Relaxed structures: Ba3SiBr2

In Ba3SiBr2, every Si atom was replaced by Ge or Sn. Each began in the structure of Ba3SiBr2, and the atoms and the lattice relaxed within its symmetry.

Ba3GeBr2 (Immm), relaxed in PBEsol (VASP):
{"group": "Immm", "cell": {"a": 4.773, "b": 6.592, "c": 14.142}, "sites": [["Ba", "2a", 0, 0, 0], ["Ba", "4i", 0, 0, 0.3468], ["Br", "4j", 0, 0.5, 0.3308], ["Ge", "2d", 0, 0.5, 0]]}

Ba3SnBr2 (Immm), relaxed in PBEsol (VASP):
{"group": "Immm", "cell": {"a": 4.886, "b": 6.744, "c": 14.165}, "sites": [["Ba", "2a", 0, 0, 0], ["Ba", "4i", 0, 0, 0.3359], ["Br", "4j", 0, 0.5, 0.3332], ["Sn", "2d", 0, 0.5, 0]]}
